Relaxed structures from a DFT study of these cases:
- an inhibitor layer of trimethoxy(propyl)silane (bound by Si(nPr)(OMe)3 → SiC5H13O2* + CH2O* + ½ H2) on bare Mo(110)
- a full inhibitor layer of trimethoxy(propyl)silane (bound by Si(nPr)(OMe)3 → SiC5H13O2* + CH2O* + ½ H2) on bare Mo(110)

They can include metastable forms and reference structures, such as a clean host or a free molecule. Learned potentials proposed many of the starting structures, and made any amorphous part.

A slab (C12H30Mo88O6Si2), relaxed in r2SCAN+rVV10 with the first 44 atoms held:
138
Lattice="12.9631 0 0 -6.1003 11.8623 0 0 0 25" pbc="T T F"
Mo 6.482 0 6
Mo 9.15 0.539 6
Mo 11.819 1.078 6
Mo 1.525 1.618 6
Mo 4.194 2.157 6
Mo 6.863 2.696 6
Mo 9.532 3.235 6
Mo -0.762 3.774 6
Mo 1.906 4.314 6
Mo 4.575 4.853 6
Mo 7.244 5.392 6
Mo -3.05 5.931 6
Mo -0.381 6.47 6
Mo 2.288 7.01 6
Mo 4.957 7.549 6
Mo 7.625 8.088 6
Mo -2.669 8.627 6
Mo 0 9.166 6
Mo 2.669 9.706 6
Mo 5.338 10.245 6
Mo -4.957 10.784 6
Mo -2.288 11.323 6
Mo 0 0 8.223
Mo 2.669 0.539 8.223
Mo 5.338 1.078 8.223
Mo 8.007 1.618 8.223
Mo 10.676 2.157 8.223
Mo 0.381 2.696 8.223
Mo 3.05 3.235 8.223
Mo 5.719 3.774 8.223
Mo 8.388 4.314 8.223
Mo -1.906 4.853 8.223
Mo 0.763 5.392 8.223
Mo 3.431 5.931 8.223
Mo 6.1 6.47 8.223
Mo 8.769 7.01 8.223
Mo -1.525 7.549 8.223
Mo 1.144 8.088 8.223
Mo 3.813 8.627 8.223
Mo 6.482 9.166 8.223
Mo -3.813 9.706 8.223
Mo -1.144 10.245 8.223
Mo 1.525 10.784 8.223
Mo 4.194 11.323 8.223
Mo 4.198 2.168 10.42
Mo 7.207 5.404 10.431
Mo 9.902 5.925 10.447
Mo -0.398 6.485 10.409
Mo -2.3 11.315 10.45
Mo 0.414 11.853 10.446
Mo 9.149 0.547 10.49
Mo 11.823 1.077 10.461
Mo 1.522 1.61 10.458
Mo 6.875 2.705 10.473
Mo 9.539 3.222 10.48
Mo -0.764 3.757 10.469
Mo 1.904 4.312 10.457
Mo 4.568 4.85 10.48
Mo 2.291 6.996 10.456
Mo 4.946 7.556 10.479
Mo 7.634 8.097 10.461
Mo -2.665 8.64 10.452
Mo 0.011 9.185 10.466
Mo 2.691 9.692 10.454
Mo 5.341 10.255 10.457
Mo -4.959 10.783 10.469
Mo 5.289 1.105 12.482
Mo -1.535 7.594 12.548
Mo 0.021 0.001 12.588
Mo 2.667 0.53 12.62
Mo 0.424 2.716 12.642
Mo 3.042 3.202 12.599
Mo 8.4 4.317 12.604
Mo -1.882 4.93 12.646
Mo 0.711 5.421 12.554
Mo 6.099 6.459 12.577
Mo 8.758 7.029 12.596
Mo 1.123 8.081 12.592
Mo 3.855 8.63 12.575
Mo 6.487 9.172 12.618
Mo -3.801 9.708 12.608
Mo 4.222 11.312 12.591
Mo 7.993 1.608 12.748
Mo 10.681 2.157 12.694
Mo 5.775 3.812 12.718
Mo 3.465 5.917 12.665
Mo -1.154 10.209 12.673
Mo 1.534 10.772 12.692
O 2.862 4.446 14.249
C 1.462 4.155 14.305
O 0.249 10.511 14.372
C 1.176 9.47 14.476
H 0.936 5.13 14.583
H 0.681 8.465 14.636
Si 5.872 1.784 14.794
Si 9.607 4.029 14.803
O 10.362 2.471 14.901
O 5.728 3.488 14.936
O -1.859 4.92 14.9
O 7.566 1.537 15.011
H 1.236 3.487 15.147
H 3.217 0.489 15.251
H -2.113 6.943 15.337
H 1.904 9.637 15.273
H 9.119 0.344 15.612
H 11.611 1.08 15.736
H 5.122 5.271 15.74
C -1.583 6.056 15.712
H -0.511 6.253 15.669
C 11.281 2.101 15.933
H -0.818 2.77 15.925
H 7.323 5.795 15.86
C 8.173 0.713 16.009
C 5.187 4.225 16.037
H 3.083 2.039 16.051
C 3.48 1.025 16.178
H 8.846 6.529 16.218
H 1.429 11.729 16.249
C 5.005 1.052 16.301
H 4.186 3.868 16.28
H 5.363 0.022 16.401
C 8.809 4.37 16.48
C 8.157 5.754 16.566
H 8.058 3.594 16.659
H -1.88 5.86 16.745
H 8.357 1.305 16.91
H 10.784 2.154 16.905
H 5.847 4.121 16.899
H 1.71 0.317 17.213
H 5.309 1.587 17.212
C 2.794 0.336 17.348
H 9.567 4.257 17.268
H -2.965 11.165 17.437
C 7.69 6.11 17.972
H 7.188 7.079 17.989
H 3.012 0.843 18.292
H 6.994 5.363 18.362
H 8.535 6.156 18.664
